Relaxed structures from a DFT study of an interstitial O2 molecule in amorphous In-Ga-Zn oxide (In:Ga:Zn = 3:2:1)

They can include metastable forms and reference structures, such as a clean host or a free molecule. Learned potentials proposed many of the starting structures, and made any amorphous part.

A periodic cell (Ga24In36O104Zn12, charge -2), relaxed in HSE06:
176
Lattice="13.0706 0 0 0 13.0706 0 0 0 13.0706" pbc="T T T"
Ga 10.976 2.123 0.246
O 12.085 9.234 0.212
O 6.987 12.281 0.182
Ga 5.442 11.279 0.395
O 10.389 12.149 0.354
Zn 8.114 2.478 0.659
O 10.251 3.779 0.746
O 8.809 9.285 0.694
In 12.252 11.316 0.708
O 6.221 1.783 0.883
O 0.561 3.275 0.939
O 3.167 1.355 1.048
Ga 7.833 5.846 0.985
O 4.448 4.027 1.144
Zn 4.547 5.967 1.132
Zn 0.598 8.243 1.107
O 3.817 11.766 1.131
In 10.506 8.042 1.233
O 6.442 6.896 1.422
O 5.886 9.753 1.351
Ga 0.047 5.19 1.472
O 7.654 4.133 1.554
O 0.914 12.17 1.563
In 2.514 3.422 1.747
O 9.55 6.155 1.662
Ga 7.125 0.077 1.851
O 11.384 1.386 1.869
O 1.772 5.424 2.127
O 12.339 7.105 2.111
In 3.793 9.492 2.07
O 8.463 1.276 2.263
O 1.698 9.29 2.294
Ga 4.063 0.381 2.388
In 7.789 9.75 2.439
O 8.278 11.7 2.436
In 10.067 12.82 2.414
In 5.994 3.339 2.469
Ga 10.148 4.539 2.483
O 4.086 7.387 2.499
O 11.488 11.193 2.723
O 12.012 4.516 2.797
O 5.685 12.632 2.9
In 12.556 2.497 3.246
O 4.658 1.968 3.301
O 9.839 8.653 3.254
Zn 2.54 6.621 3.434
Ga 1.184 12.399 3.354
O 5.14 4.965 3.529
O 1.601 2.946 3.629
In 5.952 6.933 3.648
O 2.85 0.031 3.75
O 7.224 8.553 3.919
Ga 11.061 9.884 3.929
O 13.03 0.577 3.991
O 9.845 3.534 3.98
Ga 12.193 6.937 3.979
O 4.276 10.102 3.988
Zn 8.807 1.908 4.144
O 7.792 5.956 4.146
Ga 1.127 9.446 4.057
O 12.481 8.769 4.302
O 9.778 0.191 4.529
O 7.009 2.763 4.55
Ga 8.979 7.325 4.489
O 10.606 6.301 4.64
O 0.997 11.133 4.65
Zn 2.337 1.591 4.842
In 5.449 11.601 4.781
Ga 5.481 1.81 4.949
O 0.452 6.155 4.916
O 2.195 8.198 4.874
Zn 1.075 4.325 4.997
Ga 4.397 4.566 5.121
O 2.917 5.609 5.159
In 11.763 12.709 5.289
O 12.473 3.263 5.36
O 10.722 10.831 5.421
O 7.363 10.955 5.375
Zn 7.467 4.583 5.516
O 3.969 2.765 5.615
Zn 3.884 8.917 5.627
O 5.397 7.586 5.7
In 10.746 4.46 5.767
O 5.752 0.306 5.899
O 8.663 8.07 6.13
In 6.825 9.065 6.091
Ga 1.792 6.821 6.17
In 9.027 11.768 6.189
O 5.691 4.876 6.356
O 1.462 1.061 6.509
O 11.347 1.276 6.564
O 4.91 10.385 6.559
O 8.923 4.461 6.746
Ga 13.015 2.085 6.936
O 1.768 4.073 6.883
O 12.585 11.924 7.022
O 3.247 7.662 7.297
O 8.774 0.339 7.436
In 1.487 12.17 7.427
In 3.576 3.017 7.645
In 4.877 6.361 7.551
O 11.234 8.299 7.636
O 0.819 6.894 7.696
In 6.776 0.692 7.79
O 0.769 3.55 7.769
In 11.994 10.152 7.798
O 11.293 5.01 7.88
O 9.757 10.635 7.946
O 5.609 2.352 8.067
In 9.229 8.524 8.06
Ga 10.476 1.177 8.156
O 7.197 9.175 8.21
Ga 4.752 11.115 8.22
Zn 12.084 6.747 8.279
O 1.154 10.039 8.288
O 3.377 12.328 8.277
O 4.005 4.784 8.623
O 12.332 1.869 8.84
In 9.237 4.749 8.815
In 1.967 8.085 8.907
O 6.113 12.151 8.866
O 9.603 2.536 9.039
O 2.89 2.388 9.423
In 12.192 3.817 9.412
O 5.632 6.965 9.366
O 0.998 12.717 9.419
O 9.013 7.052 9.534
O 4.612 9.724 9.49
Ga 6.23 3.054 9.649
O 7.33 4.514 9.615
Ga 6.172 8.69 9.616
O 10.675 0.037 9.728
Zn 9.753 11.287 9.748
O 11.969 10.384 9.948
In 2.908 0.466 10.088
O 7.107 1.462 10.093
O 12.627 7.428 10.181
In 3.02 4.313 10.385
In 0.943 10.801 10.355
O 10.603 4.651 10.466
O 2.476 6.432 10.486
In 12.607 0.51 10.618
In 9.108 1.216 10.608
O 0.699 4.163 10.744
O 2.262 9.07 10.734
O 8.39 12.209 10.92
In 6.304 12.711 10.917
In 6.226 5.734 10.958
O 9.494 9.621 11.014
O 5.237 3.774 11.074
Ga 8.699 7.798 11.218
In 11.485 8.827 11.21
Ga 3.834 10.17 11.196
O 6.908 8.341 11.317
O 2.739 11.656 11.304
O 4.58 0.75 11.39
In 0.54 6.159 11.44
O 1.486 1.143 11.677
O 5.464 10.941 11.672
O 12.125 2.141 11.892
Ga 3.075 7.537 11.937
O 0.081 11.912 12
Ga 0.9 2.856 12.198
O 8.029 5.932 12.188
O 10.252 7.377 12.235
O 2.705 3.534 12.303
In 10.328 5.265 12.348
O 4.711 6.561 12.3
O 9.343 1.707 12.528
In 8.819 11.07 12.643
In 4.558 2.418 12.668
O 3.916 9.04 12.762
O 12.331 5.556 12.928
O 1.577 7.205 12.93
Zn 5.867 8.242 13.03
In 2.132 12.75 13.062
